Relaxed structures from a DFT study of interstitial Mo in SiC (P63mc)

They can include metastable forms and reference structures, such as a clean host or a free molecule. Learned potentials proposed many of the starting structures, and made any amorphous part.

A periodic cell (C200MoSi200, charge +2, net moment 2 μB), relaxed in HSE06:
401
Lattice="15.3638 0 0 -7.6819 13.3055 0 0 0 20.1123" pbc="T T T"
C 3.179 5.384 1.825
C 12.166 5.393 1.825
C 7.68 13.163 1.825
C 6.147 -0.001 1.885
C 9.219 0.001 1.884
C 1.554 2.633 1.892
C -1.535 2.662 1.906
C 4.614 2.66 1.885
C 7.683 2.662 1.883
C 10.752 2.665 1.886
C 6.159 5.327 1.876
C 9.196 5.329 1.876
C -0.016 5.352 1.892
C -1.546 7.993 1.885
C 1.538 7.989 1.885
C 4.619 7.993 1.876
C 7.679 7.982 1.878
C 10.736 7.997 1.875
C -3.075 10.644 1.883
C 0 10.647 1.885
C 3.074 10.645 1.883
C 6.14 10.623 1.876
C 9.221 10.622 1.875
C -4.606 13.293 1.885
C 4.61 13.302 1.886
Si 0.034 1.518 2.412
Si -1.742 4.593 2.412
Si 1.735 4.55 2.399
Si 3.102 1.75 2.525
Si 6.155 1.769 2.514
Si 9.213 1.771 2.515
Si 12.272 1.763 2.526
Si 4.659 4.431 2.513
Si 7.679 4.435 2.512
Si 10.696 4.435 2.514
Si -0.007 7.135 2.525
Si 3.094 7.142 2.513
Si 6.149 7.099 2.512
Si 9.208 7.101 2.512
Si -3.104 7.15 2.515
Si 7.68 9.747 2.512
Si -4.61 9.757 2.512
Si -1.538 9.77 2.514
Si 1.536 9.769 2.514
Si 4.607 9.756 2.512
Si -6.115 12.365 2.515
Si -3.063 12.411 2.514
Si 0.001 12.42 2.515
Si 3.067 12.416 2.515
Si 6.115 12.369 2.514
Mo 0.013 3.556 3.329
C 0.005 1.7 4.443
C 3.101 1.758 4.41
C 6.153 1.773 4.405
C 9.216 1.774 4.406
C 12.274 1.765 4.409
C 4.618 4.436 4.403
C 7.681 4.435 4.404
C 10.743 4.439 4.402
C -1.599 4.478 4.443
C 1.591 4.467 4.448
C -3.084 7.109 4.404
C 0 7.13 4.411
C 3.077 7.104 4.403
C 6.146 7.097 4.404
C 9.215 7.098 4.404
C -4.609 9.758 4.404
C -1.537 9.765 4.406
C 1.538 9.765 4.405
C 4.608 9.757 4.404
C 7.681 9.754 4.404
C -6.141 12.403 4.404
C -3.067 12.415 4.406
C 0.001 12.42 4.406
C 3.071 12.418 4.406
C 6.143 12.407 4.402
Si 9.217 0 5.032
Si 4.633 2.662 5.036
Si 7.684 2.662 5.032
Si 10.738 2.664 5.035
Si 6.155 5.327 5.034
Si 9.206 5.328 5.033
Si -1.551 8.004 5.037
Si 1.548 8.004 5.037
Si 4.618 7.99 5.034
Si 7.68 7.983 5.031
Si 10.742 7.992 5.034
Si -3.073 10.645 5.032
Si 0 10.65 5.032
Si 3.074 10.647 5.032
Si 6.144 10.632 5.033
Si 9.219 10.63 5.034
Si -4.599 13.283 5.037
Si -1.532 13.304 5.032
Si 4.603 13.29 5.035
Si 1.615 2.605 5.1
Si 13.763 2.624 5.086
Si 3.115 5.347 5.051
Si -0.01 5.419 5.1
Si 12.246 5.35 5.05
Si 7.683 13.253 5.05
C 6.146 0 6.914
C 9.219 0.001 6.914
C 1.54 2.657 6.942
C 4.612 2.662 6.916
C 7.682 2.662 6.914
C 10.753 2.664 6.915
C 13.825 2.66 6.935
C -0.002 5.328 6.942
C 3.08 5.327 6.924
C 6.147 5.323 6.916
C 9.216 5.324 6.915
C 12.283 5.329 6.923
C -1.54 7.986 6.917
C 1.538 7.986 6.916
C 4.61 7.985 6.916
C 7.681 7.983 6.915
C 10.752 7.985 6.916
C -3.073 10.645 6.915
C 0 10.646 6.914
C 3.073 10.645 6.914
C 6.145 10.642 6.915
C 9.218 10.642 6.916
C -4.609 13.302 6.917
C 4.61 13.304 6.915
C 7.683 13.296 6.923
Si 4.613 0.885 7.549
Si 7.683 0.887 7.547
Si 10.753 0.886 7.548
Si 6.15 3.55 7.549
Si 9.215 3.55 7.549
Si 7.681 6.211 7.549
Si -3.077 8.874 7.55
Si 0 8.875 7.549
Si 3.076 8.875 7.549
Si 6.146 8.87 7.549
Si 9.216 8.869 7.55
Si -4.609 11.526 7.55
Si -1.536 11.532 7.547
Si 1.536 11.533 7.547
Si 4.609 11.528 7.549
Si 1.539 0.869 7.562
Si 13.826 0.874 7.558
Si -0.002 3.547 7.561
Si 3.088 3.554 7.561
Si 12.278 3.554 7.558
Si -1.551 6.222 7.562
Si 1.549 6.22 7.561
Si 4.619 6.215 7.555
Si 10.744 6.216 7.555
Si 7.682 11.52 7.555
C 1.536 0.885 9.442
C 4.609 0.887 9.436
C 7.682 0.888 9.435
C 10.755 0.888 9.435
C 13.828 0.886 9.44
C 0 3.549 9.44
C 3.074 3.55 9.441
C 6.146 3.549 9.437
C 9.218 3.549 9.436
C 12.29 3.55 9.44
C -1.539 6.211 9.442
C 1.538 6.211 9.442
C 4.611 6.211 9.44
C 7.682 6.21 9.436
C 10.752 6.211 9.439
C -3.074 8.871 9.437
C 0 8.871 9.436
C 3.073 8.871 9.437
C 6.145 8.871 9.436
C 9.217 8.87 9.437
C -4.609 11.531 9.437
C -1.537 11.532 9.435
C 1.536 11.532 9.435
C 4.609 11.532 9.436
C 7.682 11.53 9.439
Si 6.147 0 10.059
Si 9.218 0 10.058
Si 12.289 -0.001 10.061
Si 1.538 2.66 10.064
Si 4.613 2.66 10.062
Si 7.682 2.66 10.059
Si 10.752 2.661 10.061
Si 13.825 2.661 10.063
Si 0 5.325 10.064
Si 3.076 5.325 10.065
Si 6.147 5.322 10.061
Si 9.216 5.322 10.06
Si 12.287 5.324 10.064
Si -4.61 7.985 10.061
Si -1.537 7.988 10.062
Si 1.537 7.988 10.062
Si 4.61 7.985 10.061
Si 7.681 7.984 10.059
Si -6.145 10.643 10.061
Si -3.072 10.645 10.059
Si 0 10.646 10.059
Si 3.072 10.646 10.059
Si 6.144 10.644 10.06
Si -4.606 13.303 10.062
Si 7.681 13.302 10.064
C 0 0 11.945
C 3.073 0 11.944
C 6.146 0 11.942
C 9.218 0.001 11.942
C 12.29 0.001 11.944
C -1.537 2.662 11.945
C 1.536 2.661 11.945
C 4.61 2.661 11.944
C 7.682 2.661 11.942
C 10.754 2.661 11.944
C -3.073 5.323 11.945
C 0 5.323 11.945
C 3.073 5.323 11.945
C 6.145 5.322 11.943
C 9.218 5.322 11.943
C -4.609 7.984 11.943
C -1.537 7.985 11.944
C 1.536 7.985 11.944
C 4.608 7.984 11.943
C 7.681 7.984 11.942
C -6.145 10.645 11.943
C -3.072 10.645 11.942
C 0 10.645 11.942
C 3.072 10.646 11.942
C 6.145 10.645 11.943
Si 0 1.774 12.572
Si 3.074 1.774 12.572
Si 6.146 1.774 12.571
Si 9.218 1.774 12.571
Si 12.29 1.774 12.572
Si -1.537 4.436 12.572
Si 1.537 4.436 12.572
Si 4.61 4.435 12.571
Si 7.682 4.434 12.569
Si 10.753 4.435 12.571
Si -3.073 7.098 12.571
Si 0 7.098 12.572
Si 3.073 7.098 12.571
Si 6.145 7.097 12.569
Si 9.218 7.097 12.569
Si -4.608 9.758 12.569
Si -1.536 9.759 12.571
Si 1.536 9.759 12.571
Si 4.608 9.759 12.569
Si 7.682 9.757 12.569
Si -6.145 12.418 12.571
Si -3.072 12.419 12.571
Si 0 12.419 12.571
Si 3.072 12.419 12.571
Si 6.144 12.418 12.571
C 0 1.775 14.464
C 3.073 1.774 14.463
C 6.146 1.774 14.462
C 9.218 1.774 14.463
C 12.291 1.775 14.464
C -1.537 4.436 14.464
C 1.536 4.435 14.464
C 4.609 4.435 14.462
C 7.682 4.434 14.459
C 10.755 4.435 14.462
C -3.073 7.097 14.462
C 0 7.097 14.463
C 3.072 7.097 14.462
C 6.145 7.096 14.459
C 9.218 7.096 14.459
C -4.608 9.759 14.458
C -1.536 9.758 14.462
C 1.536 9.759 14.462
C 4.607 9.759 14.459
C 7.681 9.758 14.459
C -6.145 12.419 14.462
C -3.072 12.419 14.462
C 0 12.419 14.463
C 3.072 12.419 14.463
C 6.145 12.419 14.462
Si 0 -0.001 15.079
Si 3.074 0 15.08
Si 6.146 0 15.082
Si 9.218 0 15.082
Si 12.29 0 15.08
Si -1.537 2.661 15.08
Si 1.537 2.661 15.079
Si 4.61 2.661 15.08
Si 7.682 2.661 15.08
Si 10.754 2.661 15.08
Si -3.074 5.323 15.079
Si 0 5.323 15.079
Si 3.073 5.323 15.078
Si 6.147 5.322 15.075
Si 9.216 5.322 15.075
Si -4.61 7.986 15.075
Si -1.537 7.985 15.08
Si 1.536 7.985 15.08
Si 4.609 7.986 15.075
Si 7.681 7.984 15.076
Si -6.144 10.644 15.075
Si -3.073 10.645 15.08
Si 0 10.646 15.082
Si 3.072 10.645 15.08
Si 6.144 10.644 15.075
C 3.074 0 16.968
C 6.146 0 16.97
C 9.218 0.001 16.97
C 12.291 0.001 16.97
C -1.536 2.662 16.972
C 1.536 2.661 16.971
C 4.61 2.66 16.968
C 7.682 2.661 16.968
C 10.755 2.661 16.97
C -3.075 5.323 16.97
C -0.001 5.323 16.971
C 3.074 5.323 16.969
C 6.148 5.321 16.961
C 9.215 5.321 16.961
C -4.61 7.987 16.961
C -1.537 7.985 16.968
C 1.536 7.985 16.968
C 4.608 7.987 16.961
C 7.681 7.983 16.962
C -6.143 10.643 16.961
C -3.073 10.645 16.968
C 0 10.645 16.97
C 3.072 10.646 16.968
C 6.142 10.643 16.961
C -7.683 13.304 16.97
Si 1.539 0.884 17.586
Si 4.611 0.886 17.594
Si 7.682 0.887 17.595
Si 10.753 0.887 17.594
Si 13.825 0.887 17.589
Si 0.001 3.549 17.588
Si 3.076 3.547 17.586
Si 6.147 3.548 17.591
Si 9.217 3.549 17.591
Si 12.289 3.547 17.589
Si -1.538 6.214 17.586
Si 1.536 6.214 17.586
Si 4.618 6.215 17.576
Si 7.681 6.21 17.586
Si 10.745 6.215 17.576
Si -3.075 8.872 17.59
Si -0.001 8.873 17.594
Si 3.073 8.872 17.591
Si 6.145 8.87 17.586
Si 9.216 8.87 17.585
Si -4.609 11.53 17.59
Si -1.536 11.532 17.595
Si 1.536 11.532 17.595
Si 4.609 11.531 17.591
Si 7.681 11.521 17.576
C 1.537 0.882 19.488
C 4.609 0.886 19.49
C 7.682 0.888 19.489
C 10.756 0.888 19.491
C 13.829 0.887 19.493
C 3.076 3.549 19.488
C 6.146 3.549 19.487
C 9.218 3.55 19.487
C 0.003 3.551 19.494
C 12.291 3.55 19.493
C -1.541 6.213 19.488
C 1.539 6.213 19.488
C 4.626 6.22 19.465
C 7.68 6.211 19.48
C 10.735 6.22 19.465
C -3.076 8.871 19.486
C -0.001 8.871 19.49
C 3.073 8.872 19.487
C 6.146 8.869 19.48
C 9.214 8.869 19.479
C -4.611 11.529 19.486
C -1.537 11.532 19.489
C 1.536 11.532 19.489
C 4.61 11.531 19.487
C 7.681 11.509 19.465
Si 3.101 5.339 20.049
Si 12.26 5.341 20.049
Si 7.682 13.27 20.049
Si 6.148 -0.001 20.108
Si 9.217 0 20.108
Si -1.531 2.665 20.096
Si 1.539 2.659 20.086
Si 4.616 2.658 20.105
Si 7.682 2.66 20.106
Si 10.749 2.66 20.106
Si -0.001 5.327 20.086
Si 6.152 5.323 20.098
Si 9.208 5.324 20.098
Si -1.54 7.993 20.105
Si 1.537 7.992 20.105
Si 4.613 7.989 20.098
Si 7.68 7.983 20.101
Si 10.747 7.99 20.097
Si -3.073 10.645 20.106
Si 0 10.648 20.108
Si 3.072 10.646 20.106
Si 6.142 10.636 20.098
Si 9.22 10.635 20.097
Si -4.604 13.298 20.105
Si 4.605 13.302 20.106

A periodic cell (C200MoSi200, charge +1, net moment 1 μB), relaxed in HSE06:
401
Lattice="15.3638 0 0 -7.6819 13.3055 0 0 0 20.1123" pbc="T T T"
C 3.073 0 1.878
C 9.218 -0.001 1.884
C 12.291 -0.001 1.884
C -1.535 2.66 1.884
C 1.539 2.663 1.877
C 4.606 2.663 1.877
C 7.68 2.66 1.884
C 10.755 2.661 1.886
C -3.073 5.322 1.886
C 0.001 5.323 1.884
C 3.073 5.323 1.883
C 6.144 5.323 1.884
C 9.218 5.322 1.886
C -4.609 7.985 1.884
C -1.535 7.984 1.884
C 1.537 7.983 1.885
C 4.609 7.984 1.885
C 7.68 7.984 1.884
C -3.07 10.646 1.877
C 0 10.644 1.883
C 3.073 10.644 1.885
C 6.145 10.644 1.883
C 9.216 10.646 1.877
C -1.537 13.303 1.877
C 7.682 13.303 1.877
Si 0.008 1.77 2.495
Si 3.073 1.773 2.503
Si 6.137 1.77 2.495
Si 9.218 1.771 2.506
Si 12.291 1.771 2.506
Si -1.534 4.436 2.506
Si 1.537 4.435 2.508
Si 4.608 4.435 2.508
Si 7.679 4.436 2.506
Si 10.755 4.435 2.511
Si -3.071 7.098 2.506
Si 0.001 7.097 2.511
Si 3.073 7.097 2.512
Si 6.144 7.097 2.511
Si 9.216 7.098 2.506
Si -4.609 9.767 2.495
Si -1.536 9.758 2.508
Si 1.536 9.757 2.512
Si 4.609 9.757 2.512
Si 7.681 9.758 2.508
Si -6.145 12.419 2.503
Si -3.074 12.419 2.503
Si -0.001 12.418 2.508
Si 3.073 12.417 2.511
Si 6.146 12.418 2.508
C 0.017 1.764 4.383
C 3.073 1.772 4.396
C 6.128 1.764 4.383
C 9.215 1.772 4.403
C 12.294 1.772 4.403
C -1.533 4.434 4.403
C 1.537 4.434 4.402
C 4.608 4.434 4.402
C 7.678 4.434 4.403
C 10.755 4.435 4.411
C -3.072 7.1 4.403
C 0 7.096 4.406
C 3.073 7.096 4.405
C 6.145 7.096 4.406
C 9.218 7.1 4.403
C -4.609 9.777 4.382
C -1.537 9.759 4.402
C 1.536 9.758 4.405
C 4.609 9.758 4.405
C 7.682 9.759 4.402
C -6.144 12.42 4.396
C -3.075 12.42 4.396
C -0.002 12.418 4.402
C 3.073 12.418 4.406
C 6.147 12.418 4.402
Si 3.073 0 5.018
Si -1.51 2.646 4.974
Si 7.656 2.646 4.974
Si 1.543 2.659 5.016
Si 4.602 2.659 5.016
Si 10.755 2.659 5.016
Si -3.071 5.323 5.016
Si 0.006 5.323 5.024
Si 3.073 5.323 5.024
Si 6.139 5.323 5.024
Si 9.217 5.323 5.016
Si -4.609 8.014 4.974
Si -1.533 7.988 5.024
Si 1.537 7.984 5.026
Si 4.608 7.984 5.026
Si 7.678 7.988 5.024
Si 0 10.644 5.024
Si 3.073 10.643 5.026
Si 6.145 10.644 5.024
Si -6.148 10.652 5.016
Si -3.071 10.652 5.016
Si -7.677 13.3 5.016
Si -1.542 13.3 5.016
Si 1.534 13.3 5.024
Si 4.611 13.3 5.024
C 3.073 0 6.906
C -1.427 2.598 6.859
C 7.572 2.598 6.859
C 10.754 2.625 6.916
C 1.554 2.655 6.905
C 4.591 2.655 6.905
C -3.042 5.34 6.915
C 0.01 5.322 6.914
C 3.073 5.321 6.911
C 6.135 5.322 6.914
C 9.187 5.34 6.916
C -1.532 7.993 6.914
C 1.538 7.984 6.913
C 4.607 7.984 6.913
C 7.677 7.993 6.914
C -4.609 8.11 6.859
C -0.001 10.645 6.911
C 3.073 10.643 6.913
C 6.146 10.645 6.911
C -6.149 10.663 6.905
C -3.069 10.663 6.905
C -7.668 13.293 6.905
C -1.551 13.293 6.905
C 1.53 13.297 6.914
C 4.615 13.297 6.914
Si 7.658 0.843 7.543
Si 13.852 0.843 7.543
Si 1.543 0.883 7.541
Si 4.602 0.883 7.541
Si 9.017 3.432 7.456
Si 12.492 3.432 7.456
Si 0.05 3.549 7.543
Si 3.073 3.548 7.54
Si 6.095 3.549 7.543
Si 1.544 6.213 7.543
Si 4.601 6.213 7.543
Si 10.755 6.441 7.456
Si -3.047 8.913 7.543
Si 0.007 8.875 7.543
Si 3.073 8.87 7.543
Si 6.139 8.875 7.543
Si 9.192 8.913 7.543
Si -4.609 11.539 7.541
Si -1.537 11.532 7.541
Si 1.535 11.523 7.543
Si 4.61 11.523 7.543
Si 7.682 11.532 7.541
Si 10.755 0.86 7.551
Si -1.513 6.223 7.551
Si 7.658 6.223 7.551
Mo 10.755 4.435 8.334
C 1.539 0.885 9.433
C 4.606 0.885 9.433
C 7.67 0.876 9.433
C 10.755 0.862 9.436
C 13.839 0.876 9.433
C 0.015 3.544 9.433
C 3.073 3.548 9.433
C 6.13 3.544 9.433
C -1.515 6.222 9.436
C 1.541 6.211 9.434
C 4.604 6.211 9.434
C 7.66 6.222 9.436
C -3.069 8.886 9.433
C 0.003 8.874 9.434
C 3.073 8.87 9.434
C 6.142 8.874 9.434
C 9.214 8.886 9.433
C -4.609 11.535 9.433
C -1.537 11.531 9.433
C 1.535 11.527 9.434
C 4.61 11.527 9.434
C 7.682 11.531 9.433
C 9.147 3.507 9.494
C 12.362 3.507 9.494
C 10.755 6.291 9.494
Si 3.073 0 10.058
Si -1.5 2.64 10.078
Si 7.645 2.64 10.078
Si 10.755 2.592 10.105
Si 1.546 2.657 10.06
Si 4.599 2.657 10.06
Si 0.015 5.319 10.06
Si 3.073 5.322 10.058
Si 6.13 5.32 10.06
Si -3.013 5.357 10.105
Si 9.159 5.357 10.105
Si -4.609 8.025 10.078
Si -1.531 7.998 10.06
Si 1.538 7.984 10.058
Si 4.607 7.984 10.058
Si 7.677 7.998 10.06
Si 0 10.645 10.058
Si 3.073 10.642 10.058
Si 6.146 10.645 10.058
Si -6.147 10.655 10.06
Si -3.072 10.655 10.06
Si -7.673 13.299 10.06
Si -1.545 13.299 10.06
Si 1.526 13.294 10.06
Si 4.619 13.294 10.06
C 3.073 0 11.944
C 9.215 -0.001 11.943
C 12.294 -0.001 11.943
C 1.539 2.659 11.945
C 4.606 2.659 11.945
C 0.002 5.321 11.943
C 3.073 5.322 11.942
C 6.143 5.321 11.943
C -1.537 7.986 11.943
C 1.536 7.983 11.942
C 4.609 7.983 11.942
C 7.682 7.986 11.943
C -6.146 10.648 11.945
C -3.073 10.648 11.945
C -0.001 10.645 11.942
C 3.073 10.644 11.942
C 6.146 10.645 11.942
C -7.679 13.304 11.945
C -1.539 13.304 11.945
C -1.524 2.654 11.955
C 7.67 2.654 11.955
C 10.755 2.655 11.965
C -3.068 5.325 11.965
C 9.213 5.325 11.965
C -4.609 7.998 11.955
Si 0.009 1.769 12.582
Si 3.073 1.773 12.576
Si 6.136 1.769 12.582
Si 9.208 1.768 12.583
Si 12.301 1.768 12.583
Si -1.526 4.43 12.583
Si 1.539 4.434 12.575
Si 4.606 4.434 12.575
Si 7.671 4.43 12.583
Si 10.755 4.435 12.58
Si -3.073 7.108 12.583
Si 0.001 7.097 12.573
Si 3.073 7.096 12.572
Si 6.144 7.097 12.573
Si 9.218 7.108 12.583
Si -4.609 9.768 12.582
Si -1.536 9.761 12.575
Si 1.536 9.757 12.572
Si 4.609 9.757 12.572
Si 7.682 9.761 12.575
Si -6.144 12.419 12.576
Si -3.074 12.419 12.576
Si -0.003 12.417 12.575
Si 3.073 12.417 12.573
Si 6.148 12.417 12.575
C 0.003 1.772 14.469
C 3.073 1.774 14.465
C 6.142 1.772 14.469
C 9.216 1.773 14.469
C 12.293 1.773 14.469
C -1.534 4.434 14.469
C 1.537 4.435 14.464
C 4.608 4.435 14.464
C 7.68 4.434 14.469
C 10.755 4.435 14.466
C -3.073 7.099 14.469
C 0 7.096 14.463
C 3.073 7.096 14.462
C 6.146 7.096 14.463
C 9.218 7.099 14.469
C -4.609 9.761 14.469
C -1.537 9.758 14.464
C 1.536 9.757 14.462
C 4.609 9.757 14.462
C 7.682 9.758 14.464
C -6.145 12.419 14.465
C -3.073 12.419 14.465
C -0.001 12.418 14.464
C 3.073 12.419 14.463
C 6.146 12.418 14.464
Si 0.001 -0.001 15.088
Si 3.073 0 15.086
Si 6.145 -0.001 15.088
Si -1.534 2.66 15.09
Si 1.538 2.661 15.088
Si 4.607 2.661 15.088
Si 7.679 2.66 15.09
Si 10.755 2.66 15.088
Si -3.072 5.323 15.088
Si 0.002 5.323 15.087
Si 3.073 5.323 15.085
Si 6.143 5.323 15.087
Si 9.217 5.323 15.088
Si -4.609 7.987 15.09
Si -1.535 7.985 15.087
Si 1.537 7.984 15.084
Si 4.609 7.984 15.084
Si 7.68 7.985 15.087
Si -6.146 10.646 15.088
Si -3.072 10.646 15.088
Si 0 10.644 15.085
Si 3.073 10.644 15.084
Si 6.145 10.644 15.085
Si 1.536 13.303 15.087
Si 4.61 13.303 15.087
C -0.001 -0.001 16.971
C 3.073 0 16.97
C 6.146 -0.001 16.971
C 9.218 -0.001 16.971
C 12.291 -0.001 16.971
C -1.536 2.661 16.973
C 1.537 2.662 16.971
C 4.609 2.662 16.971
C 7.681 2.661 16.973
C 10.755 2.661 16.972
C -3.073 5.322 16.972
C 0 5.323 16.971
C 3.073 5.323 16.97
C 6.145 5.323 16.971
C 9.218 5.322 16.972
C -4.609 7.984 16.973
C -1.536 7.983 16.971
C 1.536 7.983 16.97
C 4.609 7.983 16.97
C 7.681 7.983 16.971
C -6.146 10.644 16.971
C -3.072 10.644 16.971
C 0.001 10.644 16.97
C 3.073 10.644 16.97
C 6.145 10.644 16.97
Si 1.536 0.887 17.597
Si 4.609 0.887 17.597
Si 7.682 0.886 17.599
Si 10.755 0.886 17.599
Si 13.827 0.886 17.599
Si 0 3.549 17.599
Si 3.073 3.55 17.597
Si 6.145 3.549 17.599
Si 9.218 3.548 17.599
Si 12.291 3.548 17.599
Si -1.536 6.21 17.599
Si 1.537 6.21 17.598
Si 4.608 6.21 17.598
Si 7.681 6.21 17.599
Si 10.755 6.209 17.599
Si -3.072 8.871 17.599
Si 0.001 8.87 17.598
Si 3.073 8.87 17.598
Si 6.144 8.87 17.598
Si 9.217 8.871 17.599
Si -4.609 11.532 17.597
Si -1.535 11.531 17.597
Si 1.537 11.531 17.598
Si 4.609 11.531 17.598
Si 7.681 11.531 17.597
C 1.536 0.887 19.487
C 4.609 0.887 19.487
C 7.682 0.887 19.489
C 10.755 0.887 19.491
C 13.827 0.887 19.489
C 0 3.549 19.489
C 3.073 3.55 19.487
C 6.145 3.549 19.489
C 9.218 3.548 19.491
C 12.291 3.548 19.491
C -1.537 6.209 19.491
C 1.536 6.21 19.49
C 4.609 6.21 19.49
C 7.682 6.209 19.491
C 10.755 6.209 19.491
C -3.072 8.87 19.489
C 0.001 8.87 19.49
C 3.073 8.87 19.49
C 6.145 8.87 19.49
C 9.218 8.87 19.489
C -4.609 11.531 19.487
C -1.535 11.531 19.487
C 1.537 11.531 19.49
C 4.609 11.531 19.49
C 7.68 11.531 19.487
Si 3.073 0 20.105
Si 9.218 -0.001 20.108
Si 12.291 -0.001 20.108
Si -1.536 2.661 20.107
Si 1.538 2.662 20.104
Si 4.608 2.662 20.104
Si 7.681 2.661 20.107
Si 10.755 2.661 20.109
Si -3.073 5.322 20.109
Si 0.001 5.323 20.108
Si 3.073 5.323 20.109
Si 6.145 5.323 20.108
Si 9.218 5.322 20.109
Si -4.609 7.984 20.107
Si -1.536 7.984 20.108
Si 1.537 7.984 20.11
Si 4.609 7.984 20.11
Si 7.681 7.984 20.108
Si -6.147 10.645 20.104
Si -3.071 10.645 20.104
Si 0 10.644 20.109
Si 3.073 10.644 20.11
Si 6.145 10.644 20.109
Si -7.682 13.304 20.104
Si -1.536 13.304 20.104
